Relaxed structures from a DFT study of As on Te's site at the intrinsic stacking fault on (111) in CdTe (F-43m)

They can include metastable forms and reference structures, such as a clean host or a free molecule. Learned potentials proposed many of the starting structures, and made any amorphous part.

A guest at one site (AsCd60Te59, charge -1), relaxed in r2SCAN:
120
Lattice="13.9106 -8.0313 0 0 16.0625 0 0 0 18.9464" pbc="T T T"
Te 6.955 -4.014 2.833
Te 11.598 -4.019 2.833
Te 0.001 0.001 2.834
Te 4.635 0.001 2.834
Te 9.272 -0.001 2.833
Te 2.318 4.014 2.834
Te 6.949 4.013 2.833
Te 11.591 4.017 2.833
Te 0.001 8.031 2.833
Te 4.635 8.031 2.833
Te 9.274 8.03 2.833
Te 2.318 12.054 2.833
Cd 9.276 -5.353 3.785
Cd 2.318 -1.332 3.81
Cd 6.95 -1.336 3.793
Cd 11.592 -1.341 3.785
Cd 0.005 2.674 3.81
Cd 4.631 2.674 3.81
Cd 9.271 2.678 3.785
Cd 2.318 6.688 3.793
Cd 6.954 6.69 3.785
Cd 11.596 6.696 3.793
Cd 0.002 10.71 3.785
Cd 4.634 10.71 3.785
Te 9.278 -5.357 6.623
Te 2.318 -1.299 6.635
Te 6.948 -1.334 6.628
Te 11.597 -1.342 6.623
Te 0.034 2.658 6.635
Te 4.601 2.657 6.635
Te 9.268 2.675 6.623
Te 2.318 6.685 6.628
Te 6.95 6.69 6.623
Te 11.598 6.697 6.628
Te 0 10.715 6.623
Te 4.636 10.715 6.623
Cd 11.614 -6.679 7.589
Cd 4.615 -2.664 7.589
Cd 9.269 -2.674 7.571
Cd 11.592 1.339 7.574
Cd 6.933 1.353 7.589
Cd -0.001 5.33 7.589
Cd 4.637 5.329 7.589
Cd 9.278 5.357 7.571
Cd 2.318 9.365 7.571
Cd 6.955 9.37 7.574
Cd 0.022 13.398 7.589
Cd 2.317 1.338 7.83
Te 11.626 -6.672 10.427
Te 4.6 -2.658 10.427
Te 9.272 -2.675 10.416
As 2.318 1.34 10.416
Te 11.591 1.339 10.418
Te 6.92 1.36 10.427
Te -0.001 5.313 10.427
Te 4.637 5.314 10.427
Te 9.275 5.355 10.416
Te 2.318 9.368 10.416
Te 6.955 9.37 10.418
Te 0.036 13.405 10.427
Cd 6.936 -1.329 11.327
Cd 2.318 -1.095 11.279
Cd 0.208 2.555 11.279
Cd 4.427 2.557 11.279
Cd 2.318 6.673 11.327
Cd 11.61 6.703 11.327
Cd 9.293 -5.362 11.352
Cd 11.61 -1.351 11.351
Cd 9.253 2.668 11.352
Cd 6.937 6.681 11.351
Cd 0.001 10.73 11.351
Cd 4.634 10.73 11.352
Te 9.277 -5.356 14.205
Te 2.318 -1.328 14.169
Te 6.954 -1.338 14.191
Te 11.595 -1.34 14.205
Te 0.009 2.672 14.169
Te 4.627 2.672 14.169
Te 9.27 2.675 14.205
Te 2.318 6.692 14.191
Te 6.951 6.691 14.205
Te 11.592 6.694 14.191
Te -0.001 10.713 14.205
Te 4.637 10.713 14.205
Cd 11.616 -6.686 15.132
Cd 4.62 -2.659 15.132
Cd 9.269 -2.674 15.14
Cd 2.318 1.338 15.142
Cd 6.93 1.345 15.132
Cd 11.592 1.339 15.145
Cd 0.006 5.331 15.132
Cd 4.629 5.331 15.132
Cd 9.278 5.357 15.14
Cd 2.318 9.365 15.14
Cd 6.955 9.37 15.145
Cd 0.016 13.404 15.132
Te 11.593 -6.694 17.983
Te 4.636 -2.674 17.983
Te 9.275 -2.678 17.988
Te 2.318 1.339 17.993
Te 6.953 1.337 17.983
Te 11.591 1.339 17.992
Te 0.002 5.353 17.983
Te 4.634 5.353 17.983
Te 9.271 5.353 17.989
Te 2.318 9.372 17.989
Te 6.955 9.37 17.992
Te -0.001 13.388 17.983
Cd 6.952 -4.012 18.938
Cd 11.596 -4.018 18.938
Cd 0.001 0.002 18.941
Cd 4.634 0.001 18.942
Cd 9.269 0.001 18.938
Cd 2.318 4.014 18.942
Cd 6.95 4.013 18.937
Cd 11.594 4.019 18.938
Cd 0.001 8.028 18.938
Cd 4.635 8.028 18.938
Cd 9.277 8.032 18.938
Cd 2.318 12.053 18.938

A guest at one site (AsCd60Te59, charge -1), relaxed in r2SCAN:
120
Lattice="13.9106 -8.0313 0 0 16.0625 0 0 0 18.9464" pbc="T T T"
Te 6.954 -4.013 2.827
Te 11.593 -4.016 2.827
Te -0.001 0 2.824
Te 4.636 0.001 2.823
Te 9.272 0 2.824
Te 2.318 4.015 2.822
Te 6.954 4.015 2.823
Te 11.589 4.015 2.828
Te 0.001 8.03 2.827
Te 4.636 8.031 2.824
Te 9.271 8.03 2.828
Te 2.318 12.049 2.827
Cd 9.273 -5.354 3.774
Cd 2.32 -1.334 3.778
Cd 6.952 -1.333 3.778
Cd 11.59 -1.338 3.776
Cd 0.004 2.677 3.778
Cd 4.636 2.677 3.777
Cd 9.268 2.677 3.778
Cd 2.32 6.688 3.778
Cd 6.952 6.689 3.778
Cd 11.592 6.694 3.777
Cd -0.001 10.708 3.774
Cd 4.636 10.707 3.776
Te 9.273 -5.354 6.618
Te 2.318 -1.334 6.619
Te 6.953 -1.334 6.62
Te 11.592 -1.339 6.619
Te 0.004 2.676 6.619
Te 4.636 2.677 6.614
Te 9.268 2.676 6.62
Te 2.321 6.69 6.62
Te 6.951 6.69 6.62
Te 11.59 6.692 6.619
Te -0.001 10.709 6.618
Te 4.636 10.71 6.619
Cd 11.595 -6.691 7.577
Cd 4.636 -2.674 7.583
Cd 9.27 -2.675 7.577
Cd 2.324 1.342 7.598
Cd 6.948 1.342 7.599
Cd 11.588 1.34 7.577
Cd 4.636 5.347 7.599
Cd 0.002 5.353 7.583
Cd 9.27 5.353 7.583
Cd 2.318 9.366 7.577
Cd 6.954 9.367 7.577
Cd 0.002 13.388 7.577
Te 11.596 -6.69 10.419
Te 4.636 -2.669 10.422
Te 9.268 -2.674 10.419
Te 11.586 1.341 10.419
Te 2.351 1.358 10.427
Te 6.92 1.359 10.428
Te 4.636 5.314 10.428
Te 0.006 5.351 10.422
Te 9.266 5.35 10.423
Te 2.317 9.364 10.419
Te 6.954 9.364 10.419
Te 0.004 13.388 10.419
Cd 9.273 -5.354 11.371
Cd 2.318 -1.313 11.385
Cd 6.955 -1.312 11.384
Cd 11.596 -1.341 11.367
Cd 0.021 2.664 11.384
Cd 9.251 2.664 11.385
Cd 2.341 6.681 11.384
Cd 6.932 6.68 11.385
Cd 11.587 6.69 11.367
Cd -0.001 10.708 11.371
Cd 4.636 10.714 11.367
Cd 4.634 2.677 11.623
Te 9.273 -5.354 14.215
Te 2.317 -1.297 14.222
Te 6.955 -1.299 14.222
Te 11.594 -1.339 14.211
Te 0.033 2.657 14.221
As 4.637 2.677 14.209
Te 9.238 2.657 14.222
Te 2.353 6.673 14.221
Te 6.92 6.674 14.222
Te 11.589 6.691 14.211
Te 0 10.708 14.215
Te 4.636 10.712 14.211
Cd 11.612 -6.684 15.142
Cd 4.635 -2.656 15.122
Cd 9.256 -2.663 15.142
Cd 11.571 1.348 15.142
Cd 2.527 1.461 15.067
Cd 6.745 1.458 15.067
Cd 4.637 5.113 15.066
Cd 0.017 5.344 15.122
Cd 9.255 5.344 15.123
Cd 2.321 9.347 15.142
Cd 6.952 9.348 15.142
Cd 0.018 13.399 15.142
Te 4.636 -2.664 17.98
Te 9.275 -2.675 17.991
Te 2.319 1.34 17.951
Te 6.953 1.34 17.951
Te 11.592 1.336 17.991
Te 0.01 5.348 17.98
Te 9.262 5.348 17.981
Te 4.636 5.353 17.951
Te 13.907 5.356 17.991
Te 2.32 9.371 17.991
Te 6.952 9.372 17.991
Te 11.591 9.367 17.991
Cd 6.948 -4.008 18.925
Cd 11.6 -4.013 18.925
Cd 0.02 0.012 18.919
Cd 4.636 0.029 18.919
Cd 9.252 0.013 18.92
Cd 2.343 4.001 18.919
Cd 6.929 4.002 18.919
Cd 11.582 4.018 18.926
Cd 0.002 8.022 18.925
Cd 4.636 8.008 18.92
Cd 9.271 8.022 18.926
Cd 2.324 12.054 18.925

A guest at one site (AsCd60Te59, charge -1), relaxed in r2SCAN:
120
Lattice="13.9106 -8.0313 0 0 16.0625 0 0 0 18.9464" pbc="T T T"
Cd 6.953 -4.014 0
Cd 11.594 -4.014 0
Cd 0.005 0.003 0.009
Cd 4.636 0.006 0.026
Cd 9.268 0.003 0.009
Cd 2.324 4.013 0.026
Cd 6.95 4.012 0.026
Cd 11.59 4.017 0.001
Cd 0 8.029 0
Cd 4.636 8.026 0.009
Cd 9.273 8.029 0
Cd 2.32 12.048 0.001
Te 6.953 -4.012 2.837
Te 11.595 -4.016 2.837
Te 0.012 0.007 2.843
Te 9.262 0.007 2.843
Te 11.588 4.016 2.837
Te 0.002 8.029 2.837
Te 4.637 8.017 2.843
Te 9.272 8.029 2.837
Te 2.32 12.05 2.837
Te 4.637 0.04 2.851
Te 2.352 3.996 2.851
Te 6.921 3.996 2.851
Cd 9.273 -5.354 3.783
Cd 2.345 -1.331 3.799
Cd 6.928 -1.331 3.799
Cd 11.582 -1.332 3.78
Cd 0.02 2.696 3.799
Cd 9.253 2.696 3.799
Cd 2.312 6.666 3.8
Cd 6.962 6.666 3.799
Cd 11.602 6.699 3.78
Cd -0.001 10.709 3.783
Cd 4.637 10.696 3.78
Cd 4.636 2.678 4.039
Te 9.273 -5.354 6.623
Te 2.318 -1.299 6.632
Te 6.955 -1.298 6.632
Te 11.594 -1.34 6.62
Te 0.034 2.658 6.631
As 4.636 2.677 6.621
Te 9.24 2.658 6.632
Te 2.352 6.673 6.632
Te 6.921 6.674 6.632
Te 11.589 6.692 6.62
Te 0 10.708 6.623
Te 4.637 10.712 6.62
Cd 4.637 -2.655 7.536
Cd 2.526 1.459 7.48
Cd 6.747 1.461 7.48
Cd 4.637 5.113 7.479
Cd 0.018 5.344 7.536
Cd 9.255 5.344 7.536
Cd 11.612 -6.684 7.555
Cd 9.256 -2.664 7.555
Cd 11.572 1.346 7.556
Cd 2.321 9.349 7.555
Cd 6.952 9.349 7.556
Cd 0.017 13.399 7.555
Te 11.595 -6.69 10.409
Te 4.636 -2.676 10.398
Te 9.269 -2.675 10.409
Te 2.327 1.344 10.372
Te 6.946 1.344 10.372
Te 11.588 1.342 10.41
Te 4.636 5.345 10.371
Te 0 5.354 10.398
Te 9.273 5.354 10.398
Te 2.318 9.365 10.409
Te 6.956 9.366 10.41
Te 0.004 13.388 10.409
Cd 2.325 -1.314 11.341
Cd 6.948 -1.314 11.341
Cd 11.595 -1.34 11.35
Cd 0.024 2.671 11.341
Cd 4.637 2.678 11.349
Cd 9.248 2.671 11.341
Cd 2.336 6.675 11.341
Cd 6.937 6.675 11.341
Cd 11.588 6.691 11.35
Cd 4.636 10.713 11.35
Cd 9.273 -5.353 11.354
Cd 0 10.709 11.354
Te 9.273 -5.354 14.206
Te 2.318 -1.336 14.197
Te 6.954 -1.336 14.197
Te 11.594 -1.339 14.203
Te 0.002 2.677 14.197
Te 4.636 2.677 14.206
Te 9.271 2.677 14.197
Te 2.32 6.691 14.197
Te 6.953 6.691 14.197
Te 11.59 6.692 14.203
Te 0 10.709 14.206
Te 4.636 10.711 14.203
Cd 11.596 -6.692 15.152
Cd 4.636 -2.672 15.153
Cd 9.271 -2.673 15.151
Cd 2.32 1.34 15.155
Cd 6.953 1.34 15.155
Cd 11.587 1.34 15.151
Cd 0.004 5.352 15.153
Cd 4.636 5.352 15.155
Cd 9.269 5.352 15.154
Cd 2.32 9.366 15.152
Cd 6.953 9.366 15.151
Cd 0.002 13.389 15.151
Te 11.593 -6.694 17.994
Te 4.637 -2.67 17.995
Te 9.274 -2.675 17.994
Te 2.32 1.34 17.995
Te 6.953 1.34 17.996
Te 11.59 1.338 17.994
Te 0.006 5.351 17.995
Te 4.637 5.352 17.996
Te 9.267 5.351 17.996
Te 2.32 9.369 17.994
Te 6.953 9.369 17.994
Te -0.001 13.388 17.994

A guest at one site (AsCd60Te59, charge -1), relaxed in r2SCAN:
120
Lattice="13.9106 -8.0313 0 0 16.0625 0 0 0 18.9464" pbc="T T T"
Te 6.956 -4.014 2.829
Te 11.602 -4.022 2.821
Te 0 0 2.787
Te 4.634 0.001 2.786
Te 9.273 -0.003 2.829
Te 2.317 4.014 2.787
Te 6.944 4.009 2.821
Te 11.589 4.017 2.829
Te 0.001 8.032 2.829
Te 4.634 8.032 2.829
Te 9.272 8.029 2.829
Te 2.317 12.06 2.821
Cd 9.281 -5.351 3.764
Cd 2.317 -1.308 3.756
Cd 6.933 -1.326 3.757
Cd 11.593 -1.347 3.765
Cd 0.025 2.661 3.756
Cd 4.61 2.662 3.756
Cd 9.264 2.679 3.765
Cd 2.317 6.669 3.758
Cd 6.952 6.684 3.765
Cd 11.611 6.704 3.757
Cd 0.005 10.714 3.764
Cd 4.629 10.714 3.764
Te 9.274 -5.355 6.613
Te 2.317 -1.337 6.607
Te 6.952 -1.337 6.609
Te 11.592 -1.34 6.614
Te 0 2.676 6.608
Te 4.634 2.676 6.608
Te 9.271 2.677 6.614
Te 2.318 6.69 6.609
Te 6.953 6.691 6.614
Te 11.593 6.694 6.609
Te 0 10.71 6.613
Te 4.635 10.71 6.613
Cd 11.597 -6.692 7.568
Cd 4.633 -2.672 7.568
Cd 9.27 -2.676 7.566
Cd 2.317 1.338 7.569
Cd 6.949 1.339 7.568
Cd 11.591 1.338 7.565
Cd 0.001 5.349 7.569
Cd 4.634 5.349 7.569
Cd 9.276 5.356 7.566
Cd 2.317 9.366 7.566
Cd 6.954 9.37 7.565
Cd 0.002 13.39 7.568
Te 11.596 -6.691 10.414
Te 4.632 -2.674 10.415
Te 9.27 -2.676 10.413
Te 2.318 1.339 10.411
Te 6.95 1.34 10.415
Te 11.592 1.339 10.413
Te 0 5.349 10.415
Te 4.635 5.35 10.415
Te 9.275 5.355 10.414
Te 2.318 9.366 10.414
Te 6.955 9.37 10.412
Te 0.003 13.388 10.414
Cd 9.276 -5.355 11.372
Cd 2.317 -1.332 11.393
Cd 6.951 -1.337 11.38
Cd 11.593 -1.341 11.372
Cd 0.005 2.673 11.393
Cd 4.631 2.674 11.396
Cd 9.27 2.676 11.372
Cd 2.317 6.689 11.381
Cd 6.952 6.691 11.372
Cd 11.594 6.694 11.38
Cd 0 10.711 11.372
Cd 4.635 10.711 11.372
Te 9.275 -5.355 14.213
Te 2.318 -1.3 14.224
Te 6.943 -1.331 14.219
Te 11.593 -1.342 14.213
Te 0.033 2.658 14.224
Te 4.601 2.657 14.226
Te 9.27 2.677 14.213
Te 2.318 6.679 14.219
Te 6.953 6.69 14.214
Te 11.604 6.7 14.218
Te 0 10.711 14.213
Te 4.634 10.711 14.213
Cd 11.611 -6.673 15.175
Cd 9.262 -2.671 15.157
Cd 13.903 -2.704 15.176
Cd 11.591 1.338 15.161
Cd 6.935 1.359 15.176
Cd 4.644 5.326 15.176
Cd 9.285 5.361 15.157
Cd 2.318 9.357 15.158
Cd 6.954 9.37 15.161
Cd 0.026 13.393 15.176
Cd 4.61 13.394 15.175
Cd 2.315 1.337 15.411
Te 11.625 -6.712 18.008
Te 9.275 -2.678 17.997
Te 4.635 -2.639 18.008
As 2.318 1.339 17.993
Te 6.919 1.319 18.008
Te 11.592 1.338 18.001
Te 0.033 5.333 18.008
Te 4.603 5.334 18.008
Te 9.27 5.352 17.997
Te 2.317 9.373 17.998
Te 6.955 9.37 18
Te 0 13.426 18.008
Cd 0.209 0.122 18.849
Cd 4.426 0.119 18.849
Cd 2.318 3.774 18.85
Cd 6.937 -4.002 18.927
Cd 11.609 -4.026 18.911
Cd 9.252 0.01 18.927
Cd 6.936 4.005 18.911
Cd 11.61 4.029 18.926
Cd 0.002 8.008 18.927
Cd 4.634 8.009 18.927
Cd 9.293 8.039 18.926
Cd 2.317 12.067 18.911

A guest at one site (AsCd60Te59, charge -1), relaxed in r2SCAN:
120
Lattice="13.9106 -8.0313 0 0 16.0625 0 0 0 18.9464" pbc="T T T"
Cd 11.585 -4.042 0.014
Cd 4.616 0.019 0.015
Cd 9.273 0.001 -0.001
Cd 2.325 3.989 0.015
Cd 11.619 4.024 0.015
Cd 4.636 8.032 -0.001
Cd 9.293 8.051 0.014
Cd 2.291 12.055 0.014
Cd 0 0.001 0.252
Te 6.957 -4.016 2.836
Te 11.625 -4.036 2.846
As 0 0 2.833
Te 4.601 -0.019 2.847
Te 9.273 0 2.838
Te 2.283 3.996 2.847
Te 6.952 4.014 2.836
Te 11.592 4.056 2.847
Te -0.001 8.035 2.836
Te 4.636 8.032 2.838
Te 9.306 8.013 2.847
Te 2.317 12.087 2.846
Cd 9.291 -5.364 3.749
Cd 2.108 -1.218 3.69
Cd -0.001 2.436 3.688
Cd 4.618 2.667 3.749
Cd 11.8 6.815 3.686
Cd -0.001 10.73 3.749
Cd 11.594 -1.36 3.764
Cd 6.934 -1.329 3.764
Cd 9.291 2.691 3.764
Cd 2.315 6.671 3.764
Cd 6.974 6.701 3.765
Cd 4.618 10.722 3.764
Te 9.284 -5.36 6.607
Te 2.316 -1.337 6.574
Te 6.955 -1.34 6.613
Te 11.593 -1.337 6.614
Te -0.001 2.676 6.573
Te 4.626 2.671 6.606
Te 9.271 2.679 6.614
Te 2.316 6.695 6.614
Te 6.954 6.691 6.614
Te 11.593 6.694 6.572
Te 0 10.721 6.606
Te 4.638 10.71 6.614
Cd 11.618 -6.708 7.548
Cd 4.617 -2.665 7.546
Cd 2.292 1.325 7.547
Cd 0 5.331 7.546
Cd 9.294 5.367 7.546
Cd -0.001 13.416 7.547
Cd 9.275 -2.685 7.554
Cd 6.946 1.341 7.555
Cd 11.598 1.345 7.554
Cd 4.634 5.346 7.554
Cd 2.311 9.376 7.555
Cd 6.963 9.373 7.554
Te 11.592 -6.693 10.404
Te 4.633 -2.675 10.402
Te 9.272 -2.678 10.408
Te 2.317 1.339 10.403
Te 6.954 1.34 10.408
Te 11.593 1.339 10.408
Te -0.001 5.351 10.403
Te 4.637 5.354 10.408
Te 9.276 5.356 10.403
Te 2.317 9.37 10.408
Te 6.955 9.371 10.408
Te -0.001 13.387 10.403
Cd 9.277 -5.356 11.364
Cd 2.315 -1.336 11.363
Cd 6.952 -1.339 11.361
Cd 11.594 -1.34 11.361
Cd 0 2.674 11.363
Cd 4.632 2.675 11.364
Cd 9.274 2.68 11.361
Cd 2.315 6.691 11.361
Cd 6.957 6.692 11.361
Cd 11.594 6.695 11.363
Cd -0.001 10.714 11.364
Cd 4.636 10.712 11.361
Te 9.279 -5.357 14.21
Te 2.315 -1.337 14.208
Te 6.953 -1.339 14.208
Te 11.593 -1.339 14.208
Te -0.001 2.675 14.208
Te 4.631 2.674 14.21
Te 9.273 2.679 14.208
Te 2.316 6.692 14.208
Te 6.956 6.692 14.208
Te 11.594 6.694 14.208
Te -0.001 10.715 14.21
Te 4.636 10.711 14.208
Cd 11.597 -6.696 15.186
Cd 4.631 -2.674 15.169
Cd 9.273 -2.679 15.162
Cd 2.312 1.336 15.185
Cd 6.953 1.34 15.162
Cd 11.593 1.34 15.162
Cd -0.001 5.349 15.17
Cd 4.636 5.353 15.162
Cd 9.278 5.358 15.17
Cd 2.316 9.371 15.162
Cd 6.956 9.371 15.162
Cd -0.001 13.392 15.186
Te 11.626 -6.712 18.012
Te 4.624 -2.67 18.004
Te 9.275 -2.679 17.999
Te 2.284 1.319 18.011
Te 6.951 1.339 17.999
Te 11.593 1.342 17.999
Te -0.001 5.341 18.004
Te 4.635 5.352 17.999
Te 9.285 5.361 18.004
Te 2.316 9.373 17.999
Te 6.958 9.37 17.999
Te -0.001 13.426 18.012
Cd 6.944 -4.009 18.943
Cd 6.965 4.022 18.942
Cd -0.001 8.019 18.943
